Relaxed structures: Fm-3m MgSe(100) on C2/c ZrMo2O8(001)

6 cells of MgSe(100) on 2 of ZrMo2O8(001), with [011] along [010]; the film is strained by +1.9% and −0.7% in the plane and −0.1% along its normal. The learned potential PET-MAD placed the film on the substrate, for up to three pairs of terminations. DFT then relaxed up to 6 Å on each side of the interface, with the rest of the substrate held and the rest of the film rigid, and the same atoms of each slab alone.

The interface (42 Mg, 24 Mo, 96 O, 42 Se and 12 Zr atoms), relaxed in r2SCAN+rVV10:
216
Lattice="-4.4336 6.481 0 -9.4739 -6.481 0 0 0 50.4" pbc="T T F"
O -9.433 0.001 6.896
O -2.479 0.001 6.896
O -9.348 -5.004 7.065
O -6.828 1.477 7.065
O -7.903 -2.4 7.682
O -5.383 4.081 7.682
O -10.571 -2.638 7.848
O -8.051 3.843 7.848
O -12.391 -0.728 7.867
O -5.437 -0.728 7.867
Zr -7.484 -0.339 8.132
Zr -0.531 -0.339 8.132
Mo -10.7 -0.066 8.143
Mo -3.746 -0.066 8.143
Mo -9.189 -3.576 8.164
Mo -6.668 2.905 8.164
O -11.105 1.538 8.521
O -4.151 1.538 8.521
O -9.337 -0.54 9.335
O -2.384 -0.54 9.335
O -9.823 -5.156 9.382
O -7.303 1.325 9.382
O -9.028 -3.113 10.116
O -6.508 3.368 10.116
O -7.055 -1.191 10.154
O -4.535 5.29 10.154
O -5.496 -3.438 10.751
O -2.976 3.043 10.751
O -11.223 -1.02 10.942
O -4.269 -1.019 10.942
Mo -9.787 -4.66 11.273
Mo -5.784 -1.879 11.309
Zr -9.119 -1.351 11.304
Zr -2.165 -1.351 11.304
Mo -7.267 1.822 11.273
Mo -3.264 4.602 11.309
O -8.637 0.741 11.57
O -1.683 0.741 11.57
O -8.481 -5.537 11.871
O -5.961 0.944 11.871
O -9.962 -3.148 12.359
O -7.441 3.333 12.359
O -7.47 -1.929 12.472
O -4.949 4.552 12.472
O -12.239 -2.04 13.248
O -5.286 -2.04 13.248
O -9.747 -0.821 13.36
O -2.794 -0.821 13.36
O -11.22 1.522 13.91
O -4.266 1.522 13.91
O -8.529 1.754 14.181
O -1.575 1.754 14.181
Zr -10.587 -2.677 14.437
Mo -6.989 -2.117 14.388
Zr -8.066 3.804 14.437
Mo -4.469 4.364 14.388
Mo -9.892 0.654 14.486
Mo -2.939 0.654 14.486
O -8.508 -2.989 14.693
O -5.988 3.492 14.693
O -7.318 -0.565 14.964
O -4.797 5.916 14.964
O -5.667 -2.787 15.514
O -3.147 3.694 15.514
O -10.582 -0.906 15.627
O -3.628 -0.906 15.627
O -9.893 1.17 16.402
O -2.94 1.17 16.402
O -10.375 -3.43 16.515
O -7.855 3.051 16.515
O -8.724 -5.652 17.064
O -6.204 0.829 17.064
O -7.533 -3.228 17.336
O -5.013 3.253 17.336
Mo -10.583 -0.39 17.542
Mo -3.629 -0.39 17.542
Mo -9.052 -4.1 17.64
Zr -5.455 -3.54 17.591
Mo -6.532 2.381 17.64
Zr -2.935 2.941 17.591
O -11.946 -1.49 17.847
O -4.992 -1.49 17.847
O -9.256 -1.258 18.118
O -2.302 -1.258 18.118
O -10.728 1.085 18.668
O -3.774 1.085 18.668
O -10.756 -4.177 18.781
O -8.236 2.304 18.781
O -8.572 -4.288 19.556
O -6.052 2.193 19.556
O -6.08 -3.069 19.669
O -3.56 3.412 19.669
O -5.007 5.951 20.044
O -7.575 -0.8 20.252
O -11.82 -0.51 20.487
O -4.886 -0.456 20.46
Mo -10.23 -4.325 20.708
Zr -4.442 1.602 20.735
Mo -7.792 2.138 20.696
Mo -3.797 4.969 20.699
Mo -6.203 -1.599 20.801
Zr -11.322 1.551 20.753
O -9.269 1.213 21.005
O -10.421 -2.743 21.213
O -2.322 1.37 21.263
O -8.143 3.676 21.301
O -4.737 3.485 21.736
O -8.877 -4.962 21.801
O -6.555 1.407 21.823
O -6.74 -3.207 21.983
O -3.809 5.483 22.594
O -6.214 -1.088 22.692
O -4.357 0.877 22.76
O -11.063 0.69 22.851
O -2.223 -1.02 23.133
Mo -2.648 0.583 23.568
O -9.74 -1.642 23.733
Mo -4.646 3.906 23.663
O -1.047 1.38 23.815
Zr -8.604 -5.806 23.878
Mo -6.585 -2.696 23.9
O -8.263 0.672 23.887
Zr -6.208 0.687 23.892
O -3.24 2.996 23.986
O -5.981 2.791 24.059
Mo -9.918 -0.035 24.155
O -7.989 -3.739 24.258
O -9.641 2.894 24.295
O -4.63 5.214 24.918
O -6.433 -1.184 25.015
O -11.563 0.11 25.183
O -3.287 0.508 25.177
Se -9.044 -0.408 26.749
Se -5.891 1.513 26.751
Mg -5.197 4.659 26.906
Mg -6.112 -1.135 27.035
Se -9.864 -5.671 27.074
Se -3.46 -1.705 27.103
Mg -3.133 1.137 27.081
Se -2.635 3.813 27.132
Se -6.744 -3.693 27.216
Mg -9.447 -3.091 27.221
Mg -11.687 0.057 27.173
Mg -8.5 2.265 27.202
Mg -3.543 -1.581 29.745
Mg -9.891 -5.862 29.773
Mg -6.737 -3.693 29.82
Se -6.289 -0.975 29.774
Se -11.628 0.075 29.842
Se -3.129 1.116 29.788
Mg -5.782 1.679 29.796
Se -8.45 2.158 29.834
Mg -2.663 3.837 29.768
Se -5.313 4.367 29.76
Se -9.426 -3.109 29.856
Mg -8.963 -0.466 29.906
Se -6.738 -3.712 32.534
Mg -9.425 -3.171 32.534
Se -3.58 -1.551 32.534
Mg -6.267 -1.011 32.534
Se -8.955 -0.471 32.534
Mg -11.642 0.069 32.534
Se -0.422 0.609 32.534
Mg -3.109 1.149 32.534
Se -5.797 1.689 32.534
Mg -8.484 2.229 32.534
Se -2.639 3.85 32.534
Mg -5.326 4.39 32.534
Mg -6.738 -3.712 35.256
Se -9.425 -3.171 35.256
Mg -3.58 -1.551 35.256
Se -6.267 -1.011 35.256
Mg -8.955 -0.471 35.256
Se -11.642 0.069 35.256
Mg -0.422 0.609 35.256
Se -3.109 1.149 35.256
Mg -5.797 1.689 35.256
Se -8.484 2.229 35.256
Mg -2.639 3.85 35.256
Se -5.326 4.39 35.256
Se -6.738 -3.712 37.978
Mg -9.425 -3.171 37.978
Se -3.58 -1.551 37.978
Mg -6.267 -1.011 37.978
Se -8.955 -0.471 37.978
Mg -11.642 0.069 37.978
Se -0.422 0.609 37.978
Mg -3.109 1.149 37.978
Se -5.797 1.689 37.978
Mg -8.484 2.229 37.978
Se -2.639 3.85 37.978
Mg -5.326 4.39 37.978
Se -9.425 -3.174 40.659
Se -6.267 -1.014 40.659
Se -11.642 0.066 40.659
Se -3.109 1.146 40.659
Se -8.484 2.227 40.659
Se -5.326 4.387 40.659
Mg -6.734 -3.711 40.761
Mg -3.576 -1.55 40.761
Mg -8.951 -0.47 40.761
Mg -0.418 0.61 40.761
Mg -5.793 1.69 40.761
Mg -2.635 3.85 40.761
Mg -9.419 -3.175 43.281
Mg -6.261 -1.015 43.281
Mg -11.636 0.065 43.281
Mg -3.103 1.146 43.281
Mg -8.478 2.226 43.281
Mg -5.32 4.386 43.281
Se -6.732 -3.718 43.49
Se -3.574 -1.558 43.49
Se -8.948 -0.478 43.49
Se -0.416 0.602 43.49
Se -5.79 1.682 43.49
Se -2.633 3.843 43.49

The strained slab of Fm-3m MgSe(100) alone (42 Mg and 42 Se atoms), relaxed in r2SCAN+rVV10:
84
Lattice="-4.4336 6.481 0 -9.4739 -6.481 0 0 0 30.24" pbc="T T F"
Se -6.761 -3.706 6.864
Se -3.603 -1.546 6.864
Se -8.977 -0.465 6.863
Se -0.444 0.614 6.864
Se -5.819 1.695 6.864
Se -2.661 3.854 6.864
Mg -9.448 -3.165 7.096
Mg -6.29 -1.005 7.095
Mg -11.665 0.075 7.095
Mg -3.132 1.155 7.096
Mg -8.507 2.235 7.095
Mg -5.349 4.396 7.095
Mg -6.76 -3.705 9.614
Mg -3.602 -1.545 9.614
Mg -8.977 -0.465 9.614
Mg -0.444 0.615 9.614
Mg -5.819 1.695 9.614
Mg -2.661 3.855 9.614
Se -9.448 -3.166 9.706
Se -6.29 -1.005 9.706
Se -11.664 0.075 9.706
Se -3.131 1.155 9.706
Se -8.506 2.236 9.706
Se -5.348 4.395 9.706
Se -6.76 -3.704 12.399
Mg -9.448 -3.164 12.399
Se -3.603 -1.544 12.399
Mg -6.29 -1.004 12.399
Se -8.977 -0.464 12.399
Mg -11.665 0.076 12.399
Se -0.444 0.617 12.399
Mg -3.132 1.157 12.399
Se -5.819 1.697 12.399
Mg -8.507 2.237 12.399
Se -2.661 3.857 12.399
Mg -5.349 4.397 12.399
Mg -6.76 -3.704 15.121
Se -9.448 -3.164 15.121
Mg -3.603 -1.544 15.121
Se -6.29 -1.004 15.121
Mg -8.977 -0.464 15.121
Se -11.665 0.076 15.121
Mg -0.444 0.617 15.121
Se -3.132 1.157 15.121
Mg -5.819 1.697 15.121
Se -8.507 2.237 15.121
Mg -2.661 3.857 15.121
Se -5.349 4.397 15.121
Se -6.76 -3.704 17.843
Mg -9.448 -3.164 17.843
Se -3.603 -1.544 17.843
Mg -6.29 -1.004 17.843
Se -8.977 -0.464 17.843
Mg -11.665 0.076 17.843
Se -0.444 0.617 17.843
Mg -3.132 1.157 17.843
Se -5.819 1.697 17.843
Mg -8.507 2.237 17.843
Se -2.661 3.857 17.843
Mg -5.349 4.397 17.843
Se -9.448 -3.167 20.523
Se -6.29 -1.007 20.523
Se -11.664 0.074 20.523
Se -3.132 1.154 20.523
Se -8.506 2.234 20.523
Se -5.348 4.394 20.523
Mg -6.756 -3.703 20.626
Mg -3.599 -1.543 20.626
Mg -8.973 -0.463 20.626
Mg -0.441 0.617 20.626
Mg -5.815 1.697 20.626
Mg -2.657 3.858 20.626
Mg -9.442 -3.168 23.146
Mg -6.284 -1.007 23.146
Mg -11.658 0.073 23.146
Mg -3.126 1.153 23.146
Mg -8.5 2.233 23.146
Mg -5.342 4.393 23.146
Se -6.754 -3.711 23.355
Se -3.596 -1.551 23.355
Se -8.971 -0.471 23.355
Se -0.438 0.61 23.355
Se -5.813 1.69 23.355
Se -2.655 3.85 23.355
